Relaxed surfaces of BaCdInBi2 (P63/mmc)

Miller indices refer to the conventional cell with roughly a = 4.8 Å, c = 35.5 Å. A slab's termination, or an adsorbate's site, needn't be the most stable one. Unless it was free, the lattice is the bulk crystal's, which may come from another functional.

A (0001) slab (4 Ba, 8 Bi, 4 Cd and 4 In atoms), relaxed in r2SCAN+rVV10:
20
Lattice="4.8186 0 0 -2.4093 4.173 0 0 0 49.2778" pbc="T T F"
Cd 0 2.782 8.167
Bi 2.409 1.391 8.707
Ba 0 0 10.991
Bi 0 2.782 13.202
In 2.409 1.391 14.344
In 2.409 1.391 17.15
Bi 0 2.782 18.294
Ba 0 0 20.502
Bi 2.409 1.391 22.645
Cd 0 2.782 23.601
Cd 2.409 1.391 25.677
Bi 0 2.782 26.633
Ba 0 0 28.776
Bi 2.409 1.391 30.984
In 0 2.782 32.128
In 0 2.782 34.933
Bi 2.409 1.391 36.076
Ba 0 0 38.287
Bi 0 2.782 40.571
Cd 2.409 1.391 41.111

A (10-14) slab (12 Ba, 24 Bi, 12 Cd and 12 In atoms), relaxed in r2SCAN+rVV10:
60
Lattice="4.8186 0 0 0 39.2738 0 0 0 26.7778" pbc="T T F"
Bi 0 11.786 7.793
Bi 2.409 21.815 8.098
Bi 0 1.264 9.213
Bi 2.409 30.998 9.285
Cd 0 32.546 9.418
In 2.409 3.067 9.466
Cd 2.409 11.8 9.48
Ba 2.409 18.53 9.543
Bi 0 35.415 9.547
In 2.409 5.939 9.58
Ba 2.409 37.988 9.576
Cd 0 13.873 9.709
In 0 21.625 9.706
Ba 0 8.804 9.814
Ba 0 28.489 9.808
Bi 2.409 25.935 10.018
In 0 24.391 10.742
Cd 2.409 34.155 10.724
Bi 2.409 15.11 10.781
Bi 0 5.684 11.48
Bi 0 19.47 11.747
Bi 2.409 10.213 12.024
In 0 0.841 12.175
Cd 2.409 30.651 12.226
Cd 2.409 13.063 12.994
Bi 2.409 38.579 13.032
Ba 0 16.208 13.12
Bi 0 29.218 13.225
Ba 0 35.936 13.225
In 0 3.402 13.309
In 2.409 19.909 13.468
Ba 2.409 26.649 13.553
Bi 2.409 33.368 13.552
Ba 2.409 7.104 13.657
Bi 0 24.006 13.746
Cd 0 10.248 13.784
In 2.409 22.471 14.603
Cd 0 31.934 14.552
Bi 0 13.098 14.754
Bi 2.409 3.841 15.031
Bi 2.409 17.627 15.298
Bi 0 8.201 15.997
In 2.409 38.195 16.036
Cd 0 28.431 16.054
Bi 0 36.65 16.76
Ba 2.409 14.507 16.964
Ba 2.409 34.096 16.97
In 2.409 1.687 17.072
Cd 2.409 9.439 17.068
Ba 0 4.781 17.235
In 0 17.372 17.198
Ba 0 24.597 17.202
Bi 2.409 27.17 17.23
Cd 0 11.512 17.297
In 0 20.245 17.312
Cd 2.409 30.039 17.36
Bi 0 31.587 17.493
Bi 2.409 22.047 17.565
Bi 0 1.496 18.68
Bi 2.409 11.526 18.984

A (10-12) slab (12 Ba, 24 Bi, 12 Cd and 12 In atoms), relaxed in r2SCAN+rVV10 with the first 24 atoms held:
60
Lattice="4.8186 0 0 0 36.5166 0 0 0 29.9828" pbc="T T F"
In 0 8.745 12.603
Bi 2.409 28.117 12.865
Bi 2.409 4.584 13.055
In 0 23.956 13.317
Ba 0 2.121 13.906
Bi 0 14.091 13.858
Ba 2.409 20.379 13.906
In 0 26.686 13.958
Cd 2.409 33.282 14.077
Bi 2.409 9.541 14.219
Cd 0 17.042 14.551
Bi 2.409 36.233 14.77
Bi 0 32.031 15.213
Cd 2.409 14.706 15.432
Bi 0 22.207 15.764
Cd 0 34.982 15.905
In 2.409 5.062 16.025
Ba 0 11.369 16.077
Bi 2.409 17.657 16.124
Ba 2.409 29.627 16.077
In 2.409 7.792 16.666
Bi 0 27.164 16.927
Bi 0 3.631 17.118
In 2.409 23.002 17.379
Ba 0 13 8.032
In 2.409 10.294 8.297
In 2.409 7.487 8.772
Bi 0 5.72 8.987
Bi 2.409 15.03 9.443
Ba 2.409 3.306 9.847
Bi 0 10.475 10.238
Bi 0 0.815 10.423
Cd 0 34.5 10.846
Cd 2.409 17.37 11.125
Bi 2.409 32.979 11.116
Cd 0 15.311 11.188
Cd 2.409 36.353 11.83
Bi 2.409 24.83 11.916
In 0 6.003 11.986
Ba 2.409 12.335 12.01
Bi 0 18.61 12.019
Ba 0 30.606 12.03
Ba 2.409 1.142 17.953
Bi 2.409 13.138 17.964
Ba 0 19.413 17.972
In 2.409 25.745 17.997
Bi 0 6.917 18.067
Cd 0 31.912 18.153
Cd 2.409 16.437 18.795
Cd 0 14.377 18.857
Bi 0 35.286 18.867
Cd 2.409 33.765 19.137
Bi 2.409 30.932 19.56
Bi 2.409 21.273 19.745
Ba 0 28.442 20.136
Bi 0 16.717 20.539
Bi 2.409 26.028 20.996
In 0 24.261 21.21
In 0 21.454 21.685
Ba 2.409 18.748 21.951

A (10-11) slab (12 Ba, 24 Bi, 12 Cd and 12 In atoms), relaxed in r2SCAN+rVV10 with the first 38 atoms held:
60
Lattice="4.8186 0 0 2.4093 35.7942 0 0 0 32.6787" pbc="T T F"
Bi 4.819 33.002 12.321
In 4.819 9.571 12.371
Cd 2.409 0.218 12.674
Bi 4.819 15.024 13.012
Bi 2.409 5.488 13.293
Cd 4.819 18.034 13.365
Ba 2.409 30.712 13.453
Bi 2.409 10.544 13.886
Bi 4.819 23.304 13.984
Ba 4.819 3.136 14.417
Cd 2.409 15.814 14.505
Bi 4.819 28.36 14.577
Bi 2.409 18.824 14.858
Cd 4.819 33.63 15.196
Bi 2.409 0.846 15.549
Ba 4.819 12.571 15.525
In 2.409 24.277 15.498
In 2.409 27.062 15.825
In 2.409 6.299 16.189
In 2.409 9.084 16.516
Ba 4.819 20.79 16.49
Bi 2.409 32.516 16.465
Cd 2.409 35.526 16.819
Bi 2.409 14.538 17.156
Bi 4.819 5.001 17.437
Cd 2.409 17.548 17.51
Ba 4.819 30.225 17.597
Bi 4.819 10.058 18.031
Bi 2.409 22.817 18.128
Ba 2.409 2.65 18.562
Cd 4.819 15.327 18.649
Bi 2.409 27.874 18.722
Bi 4.819 18.338 19.003
Cd 2.409 33.143 19.34
In 4.819 23.791 19.643
Bi 4.819 0.359 19.694
Ba 2.409 12.085 19.669
In 4.819 26.576 19.97
Bi 4.819 5.656 8.976
Bi 4.819 11.345 9.649
In 2.409 7.1 9.675
In 2.409 9.801 10.019
Ba 2.409 3.431 10.35
Bi 4.819 1.257 11.229
Ba 2.409 13.242 11.473
Cd 2.409 34.258 11.541
In 4.819 6.703 12.007
Cd 4.819 34.79 20.421
Ba 2.409 20.343 20.654
Bi 4.819 31.985 20.797
Bi 4.819 14.061 21.37
Ba 2.409 29.607 21.738
Cd 4.819 17.399 21.795
Cd 2.409 15.366 22.158
Bi 4.819 22.404 22.234
Bi 4.819 27.273 22.9
In 2.409 25.539 23.321
Bi 2.409 17.933 23.483
In 2.409 22.79 24.126
Ba 4.819 20.102 24.683
